Relaxed structures from a DFT study of a Si vacancy near the interface of SiO2 on Si(001) (model 3)

They can include metastable forms and reference structures, such as a clean host or a free molecule. Learned potentials proposed many of the starting structures, and made any amorphous part.

A periodic cell (H12O138Si265, charge -2), relaxed in HSE06:
415
Lattice="10.8886 10.8886 0 -10.8886 10.8886 0 0.5359 0.1607 30.0152" pbc="T T T"
O 2.321 8.7 0.029
O -8.075 8.17 0.189
O -2.558 2.741 0.276
O -2.475 13.457 0.277
Si 3.704 9.449 0.572
H 2.14 13.728 0.573
Si 4.401 14.966 0.615
Si 1.664 17.97 0.646
Si 1.289 1.285 0.745
Si -6.933 9.272 0.678
Si 7.377 7.391 0.799
Si -3.331 7.486 0.791
Si -3.422 12.211 0.816
Si 7.256 12.487 0.786
Si -6.416 14.951 0.754
Si -1.777 19.987 0.773
Si -1.482 3.862 0.875
Si 1.451 12.458 0.854
Si -1.467 14.628 0.862
Si 2.793 5.409 1.758
Si -5.275 8.137 1.943
Si 5.401 8.207 1.867
Si 2.819 16.264 1.869
Si -2.655 5.566 1.983
Si -0.438 8.739 2.003
Si -8.055 10.901 1.99
Si -2.617 16.387 1.968
Si 0.072 19.084 1.986
Si -2.245 10.524 2.118
Si 8.277 10.854 2.106
Si 2.788 10.991 2.086
Si -5.076 13.498 2.067
Si 5.677 13.673 2.081
Si 0.062 2.672 2.166
Si -0.04 13.499 2.283
Si 4.144 6.701 3.215
Si 1.572 4.096 3.298
Si -6.679 6.756 3.269
Si -1.222 6.874 3.307
Si 6.751 9.557 3.336
Si -6.638 12.248 3.342
Si -3.911 4.173 3.426
Si -3.988 9.514 3.369
Si -9.444 9.559 3.357
Si 1.372 9.589 3.361
Si 4.237 12.309 3.38
Si -3.924 15.018 3.418
Si 1.466 14.97 3.351
Si -1.205 17.656 3.367
Si 9.635 12.184 3.493
Si -1.322 12.126 3.597
Si 0.185 5.485 4.639
Si 2.817 8.147 4.593
Si 8.223 8.165 4.642
Si 2.842 19.029 4.644
Si -5.349 5.47 4.741
Si 5.529 5.484 4.697
Si -2.63 8.141 4.728
Si -5.302 10.902 4.733
Si -8.036 13.604 4.697
Si 2.846 13.646 4.734
Si -2.6 2.74 4.761
Si 5.531 10.927 4.774
Si -2.616 13.639 4.81
Si 0.145 16.328 4.752
Si 0.129 21.746 4.803
Si 0.149 10.884 4.88
Si -1.186 4.117 6.035
Si 1.506 6.82 6.043
Si -6.69 9.509 6.037
Si 4.147 9.508 6.031
Si -3.975 6.808 6.109
Si -1.27 9.497 6.12
Si -9.38 12.246 6.089
Si -3.995 12.278 6.126
Si 1.508 12.283 6.14
Si 6.921 12.276 6.111
Si -6.688 14.983 6.057
Si -1.21 14.97 6.122
Si 4.201 14.998 6.101
Si -3.974 17.7 6.064
Si 1.503 17.71 6.075
Si -1.293 20.384 6.066
Si 0.136 2.734 7.424
Si -2.582 5.428 7.417
Si 2.85 5.461 7.425
Si 0.124 8.141 7.43
Si -5.341 8.182 7.446
Si 5.543 8.185 7.411
Si -8.043 10.865 7.425
Si 2.845 10.876 7.446
Si 8.28 10.891 7.445
Si -2.599 16.343 7.429
Si 0.099 19.043 7.418
Si -2.613 10.9 7.46
Si -5.346 13.643 7.453
Si 0.135 13.621 7.495
Si 5.56 13.632 7.453
Si 2.846 16.356 7.463
Si 1.497 4.085 8.784
Si -1.228 6.781 8.783
Si 4.208 6.82 8.8
Si 1.464 9.52 8.79
Si 6.897 9.544 8.791
Si -3.99 9.551 8.809
Si -6.704 12.261 8.772
Si -1.248 12.252 8.832
Si 4.202 12.256 8.782
Si 9.652 12.26 8.796
Si -3.956 14.986 8.798
Si 1.499 14.983 8.825
Si 6.948 14.976 8.799
Si -1.233 17.682 8.79
Si 4.206 17.714 8.829
Si 1.463 20.407 8.777
Si 0.132 5.424 10.145
Si -2.609 8.149 10.109
Si 8.273 8.156 10.111
Si -5.357 10.937 10.149
Si 11.013 10.884 10.15
Si 2.857 2.729 10.152
Si 5.585 5.46 10.157
Si 2.833 8.183 10.162
Si 0.122 10.874 10.167
Si 5.546 10.929 10.152
Si -2.614 13.627 10.185
Si 2.869 13.613 10.164
Si 8.285 13.612 10.18
Si 0.125 16.329 10.161
Si 5.594 16.34 10.16
Si 2.817 19.074 10.172
Si -1.222 4.087 11.527
Si 4.235 4.089 11.513
Si -3.936 6.814 11.518
Si 1.495 6.772 11.505
Si 6.949 6.815 11.517
Si -1.272 9.493 11.477
Si 9.617 9.503 11.469
Si -6.718 9.592 11.507
Si 4.179 9.587 11.506
Si -9.383 12.244 11.497
Si 1.509 12.239 11.501
Si -4.025 12.293 11.537
Si 6.877 12.282 11.541
Si -1.228 14.983 11.533
Si 4.244 14.974 11.521
Si 1.487 17.667 11.522
Si 0.159 2.706 12.84
Si 0.067 8.092 12.818
Si -5.327 8.223 12.794
Si 5.566 8.221 12.799
Si -2.682 10.844 12.791
Si 8.217 10.839 12.805
Si 0.157 13.596 12.836
Si 0.056 18.991 12.826
Si 2.903 5.448 12.876
Si -2.577 5.451 12.901
Si -8.053 10.929 12.932
Si 2.841 10.924 12.932
Si -2.583 16.345 12.907
Si 2.902 16.334 12.877
Si -5.342 13.669 12.974
Si 5.556 13.662 12.976
Si -1.297 12.203 14.047
Si 1.426 9.442 14.116
Si 9.602 12.202 14.059
Si 1.421 20.337 14.12
Si 1.552 4.051 14.203
Si 4.272 6.891 14.188
Si -4.018 9.529 14.228
Si 6.875 9.519 14.238
Si 1.551 14.936 14.201
Si 4.267 17.779 14.184
Si -1.235 6.791 14.305
Si 6.96 15.049 14.325
Si -3.934 15.052 14.328
Si -1.246 17.684 14.314
Si -6.703 12.301 14.363
Si 4.189 12.297 14.365
Si -0.015 10.759 15.371
Si 10.874 10.753 15.39
Si 2.813 8.178 15.506
Si -2.52 13.562 15.504
Si 8.373 13.562 15.508
Si 2.805 19.065 15.505
Si 0.208 5.39 15.561
Si -5.136 5.763 15.633
Si 5.756 5.766 15.644
Si -2.645 8.194 15.613
Si 8.229 8.18 15.641
Si 0.205 16.276 15.555
Si 3.028 2.976 15.737
Si -5.317 10.906 15.656
Si 5.574 10.899 15.657
Si 3.026 13.861 15.738
O 1.042 11.771 16.108
O 1.042 0.857 16.153
Si -0.785 3.65 16.752
Si 4.203 4.633 16.843
Si -0.793 14.541 16.752
Si 4.2 15.522 16.842
Si 1.781 6.563 16.86
Si -6.888 9.629 16.869
Si 4.003 9.631 16.879
Si 9.375 9.748 16.883
Si -1.507 9.759 16.873
Si -3.634 12.048 16.902
Si 7.257 12.041 16.896
Si 1.772 17.447 16.858
Si 0.814 2.024 17.248
O 2.328 2.617 17.232
Si -3.985 7.135 17.229
Si 0.808 12.91 17.233
O 2.322 13.503 17.232
Si 6.89 7.125 17.274
O 2.999 5.609 17.402
O -2.554 10.914 17.408
O 8.335 10.911 17.414
O 2.995 16.499 17.399
H -7.793 10.558 17.599
H 3.091 10.566 17.592
H -1.192 4.042 18.113
O -5.887 14.899 18.118
H -1.213 14.941 18.107
O 4.994 14.896 18.119
O 1.059 7.214 18.166
O -0.912 8.993 18.197
O -4.146 12.9 18.2
O 6.732 12.892 18.188
O 1.035 18.081 18.164
O -0.92 19.875 18.211
Si -5.509 8.541 18.362
Si 5.355 8.534 18.394
O 0.321 1.304 18.607
O 0.31 12.145 18.568
O -3.351 4.456 18.864
O -1.338 6.437 18.908
Si -0.285 7.678 18.914
Si -4.604 14.295 18.874
Si 6.293 14.297 18.852
O -3.361 15.345 18.932
Si -0.291 18.562 18.932
O -1.356 17.332 18.971
Si -2.911 6.017 19.092
O -4.909 9.825 19.218
Si -2.927 16.907 19.164
O 5.976 9.804 19.254
O -6.095 7.516 19.512
O 4.735 7.524 19.542
Si 0.026 1.246 20.184
Si 0.034 12.124 20.152
O 0.138 8.118 20.411
O -5.096 14.005 20.369
O 5.838 14.016 20.36
O 0.166 19.015 20.414
O 9.322 12.044 20.521
O -1.556 12.072 20.509
O -3.156 6.298 20.684
Si -5.242 10.4 20.699
Si 5.652 10.384 20.735
O -10.191 10.765 20.746
O 0.685 10.753 20.736
O -6.242 11.664 20.74
O 0.683 13.468 20.732
O 0.64 2.583 20.817
O 4.689 11.676 20.766
O -3.17 17.185 20.764
O 3.271 13.827 21.044
Si -6.294 7.659 21.117
O -7.66 13.819 21.084
Si 4.547 7.662 21.15
Si -6.188 13.205 21.239
Si 4.743 13.225 21.235
O -3.858 10.904 21.336
Si 0.018 9.414 21.367
O 7.045 10.843 21.386
O 1.612 15.831 21.448
Si 0.054 20.306 21.377
O 1.58 4.94 21.524
O 3.037 7.228 21.518
O -5.959 9.196 21.519
O 4.893 9.2 21.548
O 3.077 18.117 21.456
O -1.563 9.691 21.592
O 9.363 9.678 21.633
Si -2.301 11.129 21.608
Si 8.601 11.103 21.638
Si 1.805 14.213 21.611
Si 1.776 3.323 21.683
O -5.323 6.696 21.963
O 5.52 6.696 21.987
Si -3.833 6.11 22.149
Si -3.889 16.992 22.214
Si 2.389 16.944 22.329
Si 2.345 6.064 22.402
O -3.873 4.559 22.63
O -3.956 15.436 22.671
O 0.733 9.139 22.775
O -5.65 13.35 22.757
O 5.273 13.398 22.753
O 0.802 20.024 22.768
O -2.136 11.804 23.053
O 8.773 11.801 23.07
O 1.563 13.693 23.114
O 3.542 16.118 23.1
O 1.557 2.801 23.191
O 3.487 5.24 23.193
O -3.092 6.974 23.298
O -3.202 17.825 23.424
O 1.386 6.729 23.508
O 1.454 17.595 23.46
Si -4.697 14.339 23.617
Si 6.254 14.379 23.594
H 1.941 3.257 23.944
H 1.975 14.136 23.86
Si 0.685 18.926 23.945
Si 0.672 8.09 24
O -0.836 18.504 24.155
O -0.836 7.721 24.36
O -3.651 13.425 24.43
O 7.267 13.443 24.428
Si -2.768 12.075 24.506
Si 8.168 12.102 24.529
Si 3.971 16.011 24.646
Si 3.941 5.093 24.729
Si -2.306 7.197 24.7
O -5.594 15.117 24.709
O 5.373 15.222 24.655
Si -2.26 18.071 24.724
O -3.674 10.795 24.944
O 7.294 10.815 25.017
H 3.364 10.284 25.129
O 1.376 8.736 25.285
O 2.773 15.151 25.318
O 4.108 17.478 25.285
O 1.274 19.53 25.298
O 2.717 4.311 25.444
O 4.2 6.544 25.356
O -2.248 5.767 25.468
O -1.523 12.332 25.494
O 9.432 12.376 25.492
O -2.973 8.338 25.641
O -2.135 16.679 25.554
O 8.137 8.394 25.696
O 5.637 8.731 25.73
O -5.471 8.858 25.726
H -8.11 10.598 25.843
Si -4.011 9.549 25.936
Si 7.019 9.54 25.989
Si 2.51 9.576 26.088
O 0.799 13.635 26.11
O 0.754 2.836 26.34
Si -6.356 7.675 26.412
Si -8.79 9.442 26.438
Si 4.683 7.629 26.451
Si -0.661 13.106 26.613
Si 2.08 14.477 26.615
Si -0.73 2.274 26.702
Si 2.04 3.707 26.791
O 3.39 8.479 26.933
O -1.638 3.586 27.003
Si -1.978 5.174 26.959
O -7.681 8.386 27.009
O -1.494 14.453 27.003
Si -1.883 16.034 27.024
O 1.844 10.688 27.051
O 3.175 13.517 27.294
O -3.971 10.162 27.432
O -7.756 13.602 27.44
O 5.302 15.067 27.378
O -5.527 6.852 27.533
O 6.954 10.144 27.496
O -5.539 15.014 27.5
O -0.735 6.02 27.554
O 5.439 6.801 27.625
O 5.446 12.337 27.644
O 1.669 15.642 27.64
O 1.078 20.856 27.574
O -0.662 16.867 27.712
O 1.663 4.941 27.761
O -3.317 5.404 27.815
O -0.366 11.987 27.759
O -5.507 12.315 27.836
O 10.324 12.066 27.886
O -3.24 16.222 27.861
Si 4.634 13.702 27.958
Si -6.288 13.706 28.117
Si 5.996 16.358 28.102
Si -4.814 16.295 28.2
Si 0.88 11.072 28.299
Si 6.148 11.141 28.503
Si 0.483 5.711 28.585
Si 11.006 10.768 28.606
Si -4.718 11.075 28.55
Si 0.602 16.375 28.606
O 0.494 9.65 28.967
O 1.029 7.086 29.217
O 9.908 9.736 29.209
O -5.776 10.149 29.345
O 5.023 10.291 29.3
O 1.386 17.581 29.331
H -3.273 7.247 29.447
O 1.612 11.97 29.411
H -3.166 18.185 29.367
O -3.597 11.696 29.523
O 7.187 11.857 29.5
O 4.539 13.933 29.549
O -0.083 4.655 29.652
O -6.434 13.979 29.692
O 0.028 15.302 29.655
O 5.701 16.24 29.686
H 2.393 2.348 29.759
O -5.022 16.174 29.797
Si 1.229 8.54 29.941
O -9.95 11.243 29.902
